Relaxed surfaces of MnTi3O8 (P2)

Miller indices refer to the conventional cell with roughly a = 4.5 Å, b = 5.5 Å, c = 4.9 Å, beta = 90.3°. A slab's termination, or an adsorbate's site, needn't be the most stable one. Unless it was free, the lattice is the bulk crystal's, which may come from another functional.

A (111) slab (8 Mn, 64 O and 24 Ti atoms), relaxed in r2SCAN+U with the first 40 atoms held:
96
Lattice="7.055 0 0 -1.2558 12.0563 0 0 0 25.5797" pbc="T T F"
O 2.749 4.039 10.759
O 5.649 10.067 10.759
Ti 0.017 5.718 11.128
Mn 3.527 5.726 11.116
Ti 2.917 11.746 11.128
Mn -0.629 11.755 11.116
O 1.161 1.503 11.309
O 4.06 7.531 11.309
O 5.957 0.433 11.507
O 1.802 6.462 11.507
Ti 6.374 2.342 11.632
Ti 2.808 2.361 11.606
Ti 2.219 8.37 11.632
Ti 5.708 8.389 11.606
O 0.232 4.012 12.09
O 3.132 10.041 12.09
O 4.691 2.882 12.272
O 0.536 8.91 12.272
O 3.397 0.65 12.6
O 6.297 6.678 12.6
O 3.761 5.391 12.98
O -0.394 11.419 12.98
O 2.391 3.102 13.381
O 5.291 9.13 13.381
O -0.11 2.021 13.574
O 2.789 8.049 13.574
Mn 0.667 3.708 13.931
Ti 4.213 3.7 13.943
Ti 0.057 9.728 13.943
Mn 3.567 9.736 13.931
O 1.201 5.513 14.124
O 4.101 11.541 14.124
O 5.997 4.443 14.322
O 1.842 10.472 14.322
Ti 3.514 0.324 14.447
Ti 7.003 0.343 14.421
Ti -0.641 6.352 14.447
Ti 2.848 6.371 14.421
O 4.427 1.994 14.905
O 0.272 8.022 14.905
O 6.605 3.45 7.428
O 2.449 9.478 7.428
O 5.197 1.229 7.77
O 1.041 7.258 7.77
O 2.797 0.144 7.86
O 5.696 6.172 7.86
Mn 3.539 1.721 8.347
Ti 6.814 1.859 8.34
O 3.983 3.626 8.315
Mn -0.616 7.749 8.347
Ti 2.658 7.888 8.34
O -0.172 9.655 8.315
O 1.788 2.519 8.46
O 4.687 8.547 8.46
Ti 5.721 4.534 8.614
Ti 1.565 10.562 8.614
Ti 2.258 4.316 8.981
Ti 5.158 10.344 8.981
O 0.18 0.004 9.204
O 3.08 6.033 9.204
O 0.526 4.949 9.437
O 3.426 10.977 9.437
O 6.211 2.716 9.809
O 2.055 8.744 9.81
O 3.717 1.449 10.133
O -0.439 7.477 10.133
O 5.253 5.178 10.544
O 1.097 11.206 10.544
O 1.859 0.81 15.063
O 4.758 6.838 15.063
O 3.429 4.614 15.387
O -0.726 10.642 15.387
O 0.952 3.323 15.706
O 3.852 9.351 15.706
O 6.587 1.05 16.155
O 2.431 7.078 16.155
O -0.042 6.025 16.417
O 2.858 12.053 16.417
Mn 4.86 1.715 16.637
Mn 0.704 7.743 16.637
Ti 1.402 1.476 16.979
Ti 4.302 7.504 16.979
O 5.402 3.44 17.118
O 1.246 9.468 17.118
Ti 0.27 4.172 17.151
Ti 3.549 4.356 17.237
Ti 3.17 10.2 17.151
Ti -0.607 10.384 17.237
O 3.212 2.335 17.266
O 6.112 8.363 17.266
O 4.415 5.878 17.785
O 0.26 11.906 17.785
O 1.897 4.75 17.865
O 4.797 10.778 17.865
O 0.595 2.576 18.119
O 3.495 8.604 18.119

A (11-1) slab (8 Mn, 64 O and 24 Ti atoms), relaxed in r2SCAN+U with the first 40 atoms held:
96
Lattice="7.055 0 0 1.4164 11.9439 0 0 0 25.5971" pbc="T T F"
O 0.498 0.002 10.69
O 4.733 5.974 10.69
Mn 1.963 4.257 11.092
Ti 5.508 4.266 11.104
Ti 2.689 10.238 11.104
Mn 6.199 10.229 11.092
O 5.987 2.418 11.317
O 3.168 8.39 11.317
O 3.687 3.536 11.48
O 7.923 9.508 11.48
Ti 0.615 1.635 11.613
Ti 4.104 1.617 11.587
Ti 1.285 7.589 11.587
Ti 4.851 7.607 11.613
O 2.198 5.903 12.03
O 6.433 11.875 12.03
O 2.457 1.05 12.296
O 6.693 7.022 12.296
O 1.186 3.358 12.564
O 5.421 9.33 12.564
O 5.723 4.605 13.033
O 2.904 10.577 13.033
O 0.198 0.88 13.371
O 4.434 6.852 13.371
O 4.693 1.983 13.531
O 1.874 7.955 13.531
Mn 1.923 0.266 13.933
Ti 5.468 0.275 13.945
Ti 2.649 6.246 13.945
Mn 6.159 6.238 13.933
O 3.128 4.398 14.159
O 7.363 10.37 14.159
O 0.828 5.517 14.322
O 5.064 11.489 14.322
Ti 1.244 3.597 14.429
Ti 5.48 9.569 14.429
Ti 4.81 3.615 14.455
Ti 1.991 9.587 14.455
O 2.157 1.912 14.872
O 6.393 7.884 14.872
O 4.42 0.596 7.42
O 1.601 6.568 7.42
O 3.111 2.775 7.729
O 0.612 3.893 7.733
O 7.347 8.747 7.729
O 4.847 9.865 7.733
O 1.718 0.381 8.242
O 5.954 6.353 8.242
Mn 4.708 2.146 8.327
Ti 1.44 2.364 8.33
Mn 1.889 8.118 8.327
Ti 5.675 8.336 8.33
O 6.554 1.502 8.463
O 3.734 7.474 8.463
Ti 7.703 5.507 8.566
Ti 4.884 11.479 8.566
Ti 4.185 5.671 8.917
Ti 8.42 11.643 8.917
O 5.03 3.939 9.121
O 2.211 9.911 9.121
O 2.499 5.026 9.448
O 6.735 10.998 9.448
O 3.985 1.312 9.733
O 1.165 7.284 9.733
O 1.55 2.592 10.187
O 5.786 8.564 10.187
O 7.267 4.82 10.488
O 4.448 10.792 10.488
O 6.682 3.063 15.074
O 3.862 9.035 15.074
O 5.398 5.363 15.381
O 2.579 11.335 15.381
O 5.704 0.647 15.806
O 2.885 6.619 15.806
O 4.398 2.889 16.164
O 1.579 8.861 16.164
O 1.867 3.942 16.435
O 6.103 9.914 16.435
Ti 2.51 2.207 16.68
Ti 6.746 8.179 16.68
Mn 6.13 2.323 16.825
Mn 3.31 8.295 16.825
O 0.82 1.583 17.235
O 5.056 7.555 17.235
O 3.054 0.445 17.337
Ti 5.532 5.457 17.263
Ti 2.234 5.786 17.33
O 7.29 6.417 17.337
Ti 2.712 11.429 17.263
Ti 6.47 11.758 17.33
O 6.346 3.907 17.673
O 3.527 9.879 17.673
O 3.832 5.127 17.937
O 8.068 11.098 17.937
O 5.333 1.428 18.155
O 2.513 7.4 18.155

A (021) slab (10 Mn, 80 O and 30 Ti atoms), relaxed in r2SCAN+U with the first 44 atoms held:
120
Lattice="8.983 0 0 -4.3654 11.2075 0 0 0 25.9094" pbc="T T F"
O 3.462 1.578 11.3
O 7.953 1.578 11.3
O -1.198 7.125 11.319
O 3.293 7.125 11.319
O -1.17 4.364 11.387
O 3.322 4.364 11.387
O -0.95 10.002 11.425
O 3.542 10.002 11.425
O 0.967 0.057 12.145
O 5.458 0.057 12.145
O 1.261 5.706 12.107
O 5.753 5.706 12.107
O 1.17 2.941 12.177
O 5.661 2.941 12.177
O 1.076 8.559 12.226
O 5.567 8.559 12.226
Ti 2.214 1.354 12.689
Ti 6.706 1.354 12.689
Ti 0.032 6.982 12.733
Ti 4.523 6.982 12.733
Mn 0.063 9.96 13.05
Mn 4.555 9.96 13.05
Ti 2.246 4.368 13.07
Ti 6.737 4.368 13.07
O 3.23 2.842 13.697
O 7.722 2.842 13.697
O -0.967 8.503 13.678
O 3.525 8.503 13.678
O 3.259 0.08 13.765
O 7.75 0.08 13.765
O -1.013 5.718 13.803
O 3.479 5.718 13.803
O 1.198 1.423 14.485
O 5.69 1.423 14.485
O 1.03 6.981 14.523
O 5.521 6.981 14.523
O 1.013 4.276 14.604
O 5.504 4.276 14.604
O -3.259 9.865 14.555
O 1.233 9.865 14.555
Ti -0.032 2.699 15.111
Ti 4.46 2.699 15.111
Ti -2.214 8.279 15.068
Ti 2.277 8.279 15.068
O 1.599 0.306 7.273
O 6.09 0.306 7.273
O 1.312 3.092 7.357
O 5.803 3.092 7.357
O 0.833 5.96 7.405
O 5.324 5.96 7.405
O 0.987 8.651 7.448
O 5.479 8.651 7.448
Ti 0.259 4.372 8.112
Ti 4.751 4.372 8.112
Ti -2.368 9.906 8.085
Ti 2.124 9.906 8.085
Ti 2.132 1.735 8.342
Ti 6.624 1.735 8.342
Mn 0.12 7.327 8.379
Mn 4.611 7.327 8.379
O 3.352 0.221 8.924
O 7.843 0.221 8.924
O -1.042 5.862 8.904
O 3.45 5.862 8.904
O -0.986 3.055 8.965
O 3.505 3.055 8.965
O -1.162 8.633 8.969
O 3.329 8.633 8.969
O 1.038 1.637 9.845
O 5.53 1.637 9.845
O 1.06 4.34 9.787
O 5.551 4.34 9.787
O 1.197 7.217 9.818
O 5.689 7.217 9.818
O -3.188 9.996 9.752
O 1.304 9.996 9.752
Ti 4.394 0.087 10.388
Ti 8.885 0.087 10.388
Ti -2.141 5.656 10.359
Ti 2.35 5.656 10.359
Mn -0.012 3.025 10.681
Mn 4.479 3.025 10.681
Ti -2.158 8.67 10.77
Ti 2.333 8.67 10.77
Ti 2.096 0.06 15.538
Ti 6.588 0.06 15.538
Mn 0.035 5.646 15.468
Mn 4.527 5.646 15.468
O 3.412 1.395 16.126
O 7.903 1.395 16.126
O -1.052 4.213 16.053
O 3.439 4.213 16.053
O -1.16 6.976 16.111
O 3.332 6.976 16.111
O -1.189 9.748 16.052
O 3.303 9.748 16.052
O 0.926 2.722 16.907
O 5.418 2.722 16.907
O 1.071 5.591 16.916
O 5.562 5.591 16.916
O -3.213 8.349 16.935
O 1.278 8.349 16.935
O 1.026 0.004 16.99
O 5.518 0.004 16.99
Ti 2.328 3.955 17.537
Ti 6.82 3.955 17.537
Ti -0.141 9.577 17.575
Ti 4.351 9.577 17.575
Mn -0.183 1.359 17.698
Mn 4.308 1.359 17.698
Ti -2.091 6.977 17.73
Ti 2.4 6.977 17.73
O 3.263 2.639 18.428
O 7.754 2.639 18.428
O -0.986 8.268 18.513
O 3.505 8.268 18.513
O -0.691 11.095 18.515
O 3.8 11.095 18.515
O -1.78 5.401 18.628
O 2.712 5.401 18.628

A (110) slab (4 Mn, 32 O and 12 Ti atoms), relaxed in r2SCAN+U with the first 20 atoms held:
48
Lattice="4.8996 0 0 -0.0578 7.0548 0 0 0 27.5133" pbc="T T F"
Ti 2.363 2.93 11.43
Ti 2.334 6.419 11.462
O 3.188 1.054 11.675
O 1.477 4.57 11.679
O 3.986 3.36 12.457
O 0.696 6.823 12.456
Ti 4.813 1.546 12.573
Mn 4.784 5.091 12.558
O 1.539 2.334 13.226
O 3.191 5.856 13.236
O 3.972 1.324 14.341
O 0.683 4.863 14.277
Ti 2.334 2.224 14.925
Ti 2.305 5.79 14.894
O 1.477 0.375 15.143
O 3.13 3.913 15.139
O 0.696 2.627 15.919
O 3.928 6.219 15.92
Mn 4.784 0.895 16.022
Ti 4.755 4.405 16.037
O 3.907 2.611 7.376
O 0.837 6.204 7.386
O 1.494 1.762 8.03
O 3.183 5.274 8.004
Ti 2.267 0.006 8.143
Ti 2.521 3.46 8.108
O 4.041 0.5 8.89
O 0.718 3.965 8.857
Mn 4.844 2.229 8.98
Ti 4.771 5.718 8.95
O 3.265 3.029 9.733
O 1.497 6.579 9.756
O 0.769 2.031 10.74
O 3.949 5.535 10.815
O 3.193 1.645 16.697
O 1.46 5.169 16.684
O 0.687 0.623 17.684
O 3.87 4.158 17.758
Ti 2.311 1.575 18.506
O 1.39 3.202 18.615
Ti 2.259 5.051 18.585
O 3.027 6.76 18.672
Ti 4.868 0.234 19.315
Mn 4.622 3.76 19.324
O 3.917 2.012 19.423
O 0.59 5.438 19.476
O 1.361 1 20.082
O 3.192 4.471 20.089

A (011) slab (6 Mn, 48 O and 18 Ti atoms), relaxed in r2SCAN+U with the first 28 atoms held:
72
Lattice="8.5565 0 0 -3.9073 7.6863 0 0 0 25.2298" pbc="T T F"
O 1.854 0.353 10.598
O 4.178 4.196 10.598
O 4.414 1.396 10.991
O -1.818 5.239 10.991
Mn 6.301 1.438 11.315
Mn 0.069 5.281 11.315
O -0.377 1.669 11.56
O 1.948 5.512 11.56
O 1.976 2.654 11.805
O 4.301 6.497 11.805
Ti 3.82 2.976 11.983
Ti -2.412 6.819 11.983
O 5.829 2.927 12.383
O -0.403 6.77 12.383
O 6.037 0.23 12.769
O -0.195 4.073 12.769
Ti 0.651 2.304 13.151
Ti 2.976 6.148 13.151
O 1.31 0.465 13.405
O 3.635 4.308 13.405
O 3.799 1.821 13.676
O -2.432 5.664 13.676
Ti 4.355 0.027 13.769
Ti -1.877 3.87 13.769
O -0.919 2.103 14.239
O 1.406 5.946 14.239
O 1.641 3.146 14.631
O 3.966 6.99 14.631
O 1.178 3.727 7.242
O 3.503 7.57 7.242
O 4.613 3.77 7.92
O -1.619 7.613 7.92
Mn 2.878 3.647 7.978
Mn -3.354 7.49 7.978
O 4.799 0.862 8.094
O -1.433 4.705 8.094
Ti 6.573 0.974 8.43
Ti 0.341 4.818 8.43
O 0.055 1.336 8.725
O 2.38 5.179 8.725
O 2.575 2.333 9.124
O 4.899 6.176 9.124
Ti 3.493 0.461 9.312
Ti 5.818 4.304 9.312
O 6.41 2.547 9.698
O 0.178 6.391 9.698
O 6.596 0.03 10.024
O 0.364 3.873 10.024
Ti 0.961 2.026 10.279
Ti 3.286 5.869 10.279
Mn 3.479 3.217 14.903
Mn -2.753 7.06 14.903
O 5.365 3.456 15.192
O -0.867 7.3 15.192
O 5.413 0.559 15.503
O -0.819 4.402 15.503
Ti 7.213 0.86 15.917
Ti 0.981 4.703 15.917
O 0.713 0.839 15.995
O 3.038 4.682 15.995
O 3.406 2.076 16.332
O -2.826 5.919 16.332
Ti 3.979 0.057 16.741
Ti 6.303 3.9 16.741
Ti 1.774 1.823 17.116
O 6.975 2.267 17.085
Ti 4.099 5.666 17.116
O 0.744 6.11 17.085
O 1.093 3.467 17.359
O 3.417 7.311 17.359
O 2.709 0.49 18.021
O 5.033 4.333 18.021

A (130) slab (8 Mn, 64 O and 24 Ti atoms, net moment 1.7 μB), relaxed in r2SCAN+U with the first 36 atoms held:
96
Lattice="4.8996 0 0 -0.1735 14.5304 0 0 0 27.7707" pbc="T T F"
O 1.539 5.92 11.466
O 3.134 13.184 11.478
O 0.754 3.296 12.013
O 3.928 10.619 11.982
O 1.535 0.946 12.404
O 3.13 8.219 12.395
Mn 4.842 1.823 12.928
O 3.972 5.563 12.928
Ti 4.755 9.079 12.95
O 0.625 12.808 12.866
Ti 2.334 6.632 13.013
Ti 2.247 13.916 12.967
O 1.481 10.084 13.148
O 3.249 2.818 13.16
O 4.043 0.253 13.664
O 0.696 7.461 13.694
O 1.477 5.11 14.085
O 3.072 12.383 14.076
O 0.741 2.442 14.548
Ti 2.363 3.55 14.648
Mn 4.784 5.987 14.61
O 3.914 9.727 14.61
Ti 4.697 13.244 14.631
Ti 2.276 10.797 14.694
O 3.191 6.982 14.841
O 1.423 14.248 14.83
O 3.986 4.417 15.346
O 0.639 11.625 15.376
O 3.188 2.017 15.758
O 1.419 9.275 15.767
O 0.683 6.606 16.229
Ti 4.813 2.878 16.313
Ti 2.305 7.715 16.33
Mn 4.726 10.152 16.292
O 3.856 13.892 16.291
Ti 2.392 0.431 16.376
O 1.336 2.908 7.231
O 3.487 10.161 7.291
O 0.812 0.261 7.944
O 4.054 7.509 7.945
Ti 2.123 1.566 8.09
Mn 4.804 3.732 8.066
O 3.338 4.815 8.086
Ti 2.697 8.662 8.129
O 1.232 12.043 8.056
O 3.904 2.115 8.412
Ti -0.121 10.852 8.365
O 0.898 9.341 8.605
O 1.604 7.082 8.897
O 2.999 14.289 8.899
Ti 4.76 0.593 9.441
O 0.823 4.541 9.49
Ti 2.482 5.487 9.49
Mn 0.043 7.871 9.522
Ti 2.098 12.79 9.496
O 3.781 11.764 9.625
O 1.47 1.831 9.802
O 3.389 9.089 9.783
O 4.052 6.443 10.32
O 0.59 13.629 10.35
O 3.24 4.018 10.681
O 1.331 11.253 10.654
O 4.001 1.393 11.235
O 0.765 8.616 11.186
Ti 2.425 2.465 11.348
Ti -0.033 4.937 11.302
Ti 2.283 9.763 11.338
Mn 4.672 12.214 11.287
O 1.463 3.907 16.532
O 3.178 11.161 16.525
O 3.854 8.638 17.103
O 0.89 1.371 17.24
O 1.397 13.465 17.409
O 3.068 6.199 17.453
O 3.683 3.47 17.931
O 0.806 10.697 17.891
Mn -0.15 14.316 18.02
Ti 2.047 4.799 18.11
O 3.323 0.757 18.153
Ti 4.605 7.129 18.193
O 1.385 8.031 18.172
Ti 2.434 12.046 18.161
O 0.472 5.487 18.838
O 4.031 12.813 18.782
Ti 2.111 1.623 19.244
O 3.29 10.482 19.198
O 1.193 3.24 19.256
Ti 2.352 8.94 19.438
O 0.874 0.41 19.592
Mn 4.311 3.807 19.557
Ti 0.191 11.077 19.566
O 3.718 7.727 19.685
O 3.053 4.929 19.833
O 1.52 12.256 19.768
O 3.589 2.415 20.297
O 1.009 9.635 20.452

A (111) slab (8 Mn, 64 O and 24 Ti atoms), relaxed in r2SCAN+U with the first 40 atoms held:
96
Lattice="7.055 0 0 -1.2558 12.0563 0 0 0 25.96" pbc="T T F"
O 6.587 1.084 10.946
O 2.431 7.112 10.946
O 4.085 0.002 11.139
O -0.07 6.031 11.139
Ti 1.353 1.682 11.508
Mn 4.863 1.69 11.496
Mn 0.707 7.718 11.496
Ti 4.253 7.71 11.508
O 5.397 3.495 11.689
O 1.241 9.523 11.689
O 3.138 2.425 11.887
O 6.037 8.453 11.887
Ti 3.555 4.334 12.012
Ti -0.011 4.353 11.986
Ti -0.601 10.362 12.012
Ti 2.888 10.381 11.986
O 4.468 6.004 12.471
O 0.312 12.032 12.471
O 1.872 4.874 12.652
O 4.771 10.902 12.652
O 0.578 2.642 12.98
O 3.477 8.67 12.98
O 5.097 1.355 13.36
O 0.942 7.383 13.36
O -0.428 5.094 13.761
O 2.472 11.122 13.761
O 4.125 4.012 13.954
O -0.03 10.041 13.954
Ti 1.393 5.692 14.323
Mn 4.903 5.7 14.311
Mn 0.748 11.728 14.311
Ti 4.293 11.72 14.323
O 2.537 1.477 14.504
O 5.437 7.505 14.504
O 0.278 0.407 14.702
O 3.178 6.435 14.702
Ti 0.695 2.316 14.827
Ti 4.184 2.335 14.801
Ti 3.595 8.344 14.827
Ti 0.029 8.363 14.801
O -0.565 7.852 7.669
O 3.618 5.263 7.774
O -0.428 11.366 7.77
O 5.046 9.404 7.988
O 2.359 3.326 8.125
O -0.001 2.104 8.308
O 2.761 8.113 8.29
Ti -0.159 9.7 8.583
Mn 0.69 3.732 8.736
O 1.143 5.629 8.72
Mn 3.489 9.703 8.727
O 4.016 11.62 8.727
Ti 4.204 3.868 8.81
O 6.001 4.535 8.755
O 1.784 10.529 8.778
Ti 0.021 0.392 9.005
Ti -0.564 6.604 9.04
Ti 2.837 6.498 9.087
Ti 3.585 0.25 9.369
O 4.369 1.997 9.531
O 1.848 0.872 9.799
O 4.737 6.962 9.769
O 0.35 8.112 9.76
O -0.755 10.605 10.121
O 3.451 4.719 10.195
O 0.91 3.416 10.494
O 3.75 9.45 10.493
O 1.548 4.013 15.158
O 4.449 10.041 15.169
O 6.074 2.761 15.468
O 1.914 8.842 15.45
O 4.738 0.54 15.842
O 0.594 6.644 15.8
O 5.165 5.311 16.102
O 0.983 11.347 16.121
O 3.769 3.024 16.551
O -0.303 9.136 16.609
O 1.236 2.023 16.831
O 4.146 7.998 16.795
Mn 2.073 3.775 17.153
Ti 1.608 9.421 17.16
Mn 4.987 9.679 17.172
Ti 1.405 0.319 17.384
Ti 5.588 3.456 17.372
Ti 4.464 6.171 17.533
O 2.563 5.569 17.606
Ti 0.664 6.339 17.626
Ti 4.743 0.269 17.659
O 0.343 4.394 17.685
O 3.239 10.348 17.713
O 5.544 11.46 17.723
O 5.569 1.787 18.215
O 1.54 8 18.171
O 6.094 6.784 18.279
O 2.95 0.337 18.36
O 4.8 4.555 18.505

A (001) slab (6 Mn, 48 O and 18 Ti atoms), relaxed in r2SCAN+U with the first 24 atoms held:
72
Lattice="7.055 0 0 1.3361 6.9274 0 0 0 28.6433" pbc="T T F"
O 6.905 1.211 12.249
O 4.045 4.675 12.249
O 1.791 3.114 12.308
O 5.987 6.578 12.308
Ti 3.474 2.909 13.119
Ti 6.963 2.877 13.119
Ti 4.104 6.341 13.119
Ti 7.67 6.373 13.119
O 3.357 1.218 13.931
O 7.553 4.682 13.931
O 5.316 3.135 13.99
O 2.457 6.599 13.99
O 5.917 0.456 14.744
O 3.057 3.919 14.744
O 0.821 2.277 14.755
O 5.017 5.741 14.755
Mn 0.587 0.566 15.569
Ti 4.132 0.581 15.569
Ti 1.273 4.045 15.569
Mn 4.782 4.03 15.569
O 2.311 0.473 16.382
O 4.347 2.357 16.394
O 6.507 3.936 16.382
O 1.488 5.821 16.394
O 6.642 1.228 7.409
O 1.843 2.777 7.445
O 3.782 4.692 7.409
O 6.039 6.24 7.445
Ti 7.227 2.707 8.293
Ti 3.43 3.083 8.261
Ti 4.368 6.17 8.293
Ti 7.625 6.547 8.261
O 3.496 1.142 8.972
O 5.367 3.149 9.02
O 7.692 4.606 8.972
O 2.507 6.612 9.02
O 5.937 0.384 9.905
O 0.864 2.194 9.909
O 3.077 3.848 9.905
O 5.059 5.657 9.909
Mn 0.651 0.484 10.653
Ti 4.113 0.622 10.662
Mn 4.847 3.947 10.653
Ti 1.254 4.086 10.662
O 2.351 0.434 11.466
O 4.418 2.306 11.499
O 6.547 3.897 11.466
O 1.559 5.77 11.499
O 6.879 1.275 17.156
O 1.763 3.181 17.225
O 4.019 4.739 17.156
O 5.959 6.644 17.225
Ti 6.935 2.947 18.04
Ti 3.457 3.046 18.013
Ti 4.075 6.411 18.04
Ti 7.653 6.51 18.013
O 3.301 1.307 18.816
O 5.297 3.124 18.78
O 7.496 4.771 18.816
O 2.437 6.588 18.78
O 5.881 0.448 19.725
O 3.022 3.912 19.725
O 0.691 2.399 19.848
O 4.887 5.863 19.848
Ti 4.083 0.833 20.396
Ti 1.224 4.297 20.396
Mn 0.604 0.58 20.524
Mn 4.799 4.044 20.524
O 2.28 0.594 21.29
O 4.427 2.318 21.305
O 6.476 4.057 21.29
O 1.567 5.782 21.305

A (12-1) slab (10 Mn, 80 O and 30 Ti atoms), relaxed in r2SCAN+U with the first 48 atoms held:
120
Lattice="8.6224 0 0 0.8889 13.1781 0 0 0 25.7339" pbc="T T F"
Mn 5.006 2.681 10.875
Mn 5.451 9.27 10.875
O 8.213 2.835 11.564
Ti 5.827 5.935 11.609
O 8.657 9.424 11.564
Ti 6.271 12.524 11.609
O 5.963 1.225 11.655
O 3.976 6.251 11.707
O 6.408 7.814 11.655
O 4.42 12.84 11.707
O 1.816 4.621 11.772
O 2.261 11.21 11.772
Ti 7.924 0.975 11.946
O 3.465 2.303 11.905
Ti 8.368 7.564 11.946
O 3.91 8.892 11.905
O 1.239 0.629 12.022
O 7.836 5.72 12.03
O 1.684 7.218 12.022
O 8.281 12.309 12.03
O 5.652 4.029 12.062
O 6.096 10.618 12.062
Ti 8.761 4.228 12.701
Ti 9.205 10.817 12.701
Mn 2.634 5.86 12.982
Mn 3.078 12.449 12.982
Ti 3.01 2.525 13.716
O 5.84 6.014 13.672
Ti 3.454 9.114 13.716
O 6.285 12.603 13.672
O 1.159 2.841 13.814
O 3.591 4.404 13.762
O 1.603 9.43 13.814
O 4.035 10.993 13.762
O 7.622 1.21 13.879
O 8.066 7.799 13.879
O 1.093 5.482 14.012
O 1.537 12.071 14.012
O 5.019 2.31 14.137
O 7.489 3.808 14.129
Ti 5.551 4.154 14.053
O 5.464 8.899 14.137
O 7.934 10.397 14.129
Ti 5.996 10.743 14.053
O 2.835 0.618 14.169
O 3.279 7.207 14.169
Ti 5.944 0.818 14.809
Ti 6.388 7.407 14.809
O 4.829 2.864 7.339
O 5.278 9.441 7.345
O 4.747 6.051 7.548
O 5.188 12.64 7.544
O 7.152 4.718 7.678
O 7.589 11.3 7.674
O 6.762 0.788 7.823
O 7.219 7.36 7.828
Ti 5.005 1.117 7.98
Ti 5.453 7.709 7.988
Ti 5.397 4.411 8.212
Ti 5.85 11.008 8.216
Mn 7.806 5.964 8.821
Mn 8.266 12.559 8.815
O 0.309 4.547 9.432
O 0.761 11.122 9.425
O 2.441 6.183 9.465
O 2.886 12.772 9.466
O 6.379 3.018 9.597
O 6.823 9.593 9.596
O 4.222 1.391 9.696
O 1.645 2.526 9.722
Ti 8.207 2.75 9.681
O 4.669 7.969 9.7
O 2.091 9.107 9.725
Ti 8.652 9.341 9.68
O 4.078 4.025 9.802
O 6.291 5.717 9.755
O 4.516 10.601 9.802
O 6.7 12.289 9.769
O 8.131 0.863 9.953
Ti 2.239 4.437 9.988
O 8.574 7.444 9.955
Ti 2.684 11.023 9.987
Ti 2.481 1.004 10.523
Ti 2.924 7.595 10.523
Mn 8.444 2.452 15.152
Mn 8.888 9.044 15.151
O 2.961 2.6 15.745
O 3.404 9.188 15.745
Ti 0.632 5.538 15.838
Ti 1.077 12.129 15.837
O 5.235 4.453 15.931
O 5.677 11.039 15.93
Ti 2.698 0.828 16.032
O 0.771 1.043 15.958
O 7.469 6.059 15.996
Ti 3.133 7.421 16.031
O 1.215 7.633 15.96
O 7.916 12.645 15.997
O 6.868 2.117 16.075
O 7.31 8.71 16.07
O 4.678 0.473 16.219
O 0.459 3.788 16.215
O 5.126 7.069 16.225
O 0.905 10.377 16.215
O 2.438 5.594 16.564
O 2.883 12.186 16.568
Ti 3.778 4.229 17.045
Ti 4.223 10.822 17.047
Mn 6.11 5.752 17.351
Mn 6.566 12.332 17.364
Ti 6.112 2.4 17.788
Ti 6.546 8.974 17.782
O 4.333 2.715 17.956
O 4.771 9.304 17.958
O 6.768 4.089 18.101
O 7.212 10.692 18.092
O 4.503 5.422 18.164
O 4.951 12.011 18.168
O 6.289 0.575 18.337
O 6.734 7.182 18.34

A (12-1) slab (10 Mn, 80 O and 30 Ti atoms), relaxed in r2SCAN+U with the first 48 atoms held:
120
Lattice="8.6224 0 0 0.8889 13.1781 0 0 0 25.7339" pbc="T T F"
Mn 5.006 2.681 10.875
Mn 5.451 9.27 10.875
O 8.213 2.835 11.564
Ti 5.827 5.935 11.609
O 8.657 9.424 11.564
Ti 6.271 12.524 11.609
O 5.963 1.225 11.655
O 3.976 6.251 11.707
O 6.408 7.814 11.655
O 4.42 12.84 11.707
O 1.816 4.621 11.772
O 2.261 11.21 11.772
Ti 7.924 0.975 11.946
O 3.465 2.303 11.905
Ti 8.368 7.564 11.946
O 3.91 8.892 11.905
O 1.239 0.629 12.022
O 7.836 5.72 12.03
O 1.684 7.218 12.022
O 8.281 12.309 12.03
O 5.652 4.029 12.062
O 6.096 10.618 12.062
Ti 8.761 4.228 12.701
Ti 9.205 10.817 12.701
Mn 2.634 5.86 12.982
Mn 3.078 12.449 12.982
Ti 3.01 2.525 13.716
O 5.84 6.014 13.672
Ti 3.454 9.114 13.716
O 6.285 12.603 13.672
O 1.159 2.841 13.814
O 3.591 4.404 13.762
O 1.603 9.43 13.814
O 4.035 10.993 13.762
O 7.622 1.21 13.879
O 8.066 7.799 13.879
O 1.093 5.482 14.012
O 1.537 12.071 14.012
O 5.019 2.31 14.137
O 7.489 3.808 14.129
Ti 5.551 4.154 14.053
O 5.464 8.899 14.137
O 7.934 10.397 14.129
Ti 5.996 10.743 14.053
O 2.835 0.618 14.169
O 3.279 7.207 14.169
Ti 5.944 0.818 14.809
Ti 6.388 7.407 14.809
O 4.833 2.941 7.34
O 5.296 9.476 7.372
O 5.231 12.722 7.534
O 4.774 6.109 7.552
O 7.164 4.74 7.69
O 7.584 11.312 7.663
O 6.807 0.889 7.822
O 7.268 7.392 7.85
Ti 5.065 1.181 7.969
Ti 5.494 7.78 7.993
Ti 5.393 4.47 8.209
Ti 5.899 11.105 8.239
Mn 7.819 5.978 8.833
Mn 8.378 12.601 8.771
O 0.307 4.541 9.446
O 0.787 11.084 9.408
O 2.438 6.168 9.452
O 2.89 12.757 9.455
O 6.376 3.025 9.613
O 6.824 9.572 9.611
O 4.22 1.422 9.693
O 1.651 2.524 9.716
Ti 8.194 2.749 9.654
O 4.675 7.961 9.711
O 2.093 9.079 9.729
Ti 8.642 9.349 9.657
O 4.08 4.043 9.818
O 6.304 5.722 9.776
O 4.49 10.561 9.819
O 6.579 12.255 9.842
O 8.161 0.874 9.983
Ti 2.239 4.415 9.979
O 8.583 7.434 9.989
Ti 2.694 10.993 9.981
Ti 2.495 0.982 10.492
Ti 2.927 7.579 10.495
Mn 8.459 2.446 15.132
Mn 8.878 9.049 15.132
O 2.971 2.594 15.8
Ti 0.618 5.532 15.821
O 3.398 9.197 15.767
Ti 1.071 12.119 15.818
Ti 2.694 0.818 16.017
O 0.765 1.038 15.951
O 5.26 4.415 15.989
O 7.454 6.075 16.013
Ti 3.094 7.424 16.018
O 1.206 7.628 15.959
O 5.666 10.998 15.992
O 7.892 12.632 16.009
O 6.899 2.1 16.121
O 7.304 8.713 16.063
O 4.66 0.442 16.213
O 0.45 3.789 16.218
O 0.897 10.376 16.216
O 5.124 7.097 16.252
O 2.436 5.584 16.549
O 2.852 12.182 16.588
Ti 3.764 4.242 17.047
Ti 4.145 10.776 17.047
Mn 6.495 12.239 17.298
Mn 6.083 5.84 17.354
Ti 6.484 8.992 17.741
Ti 6.161 2.611 17.752
O 4.399 2.762 18.026
O 4.695 9.314 18.005
O 6.82 4.193 18.14
O 7.181 10.667 18.107
O 4.484 5.453 18.164
O 4.922 11.996 18.155
O 6.369 0.494 18.273
O 6.709 7.233 18.361
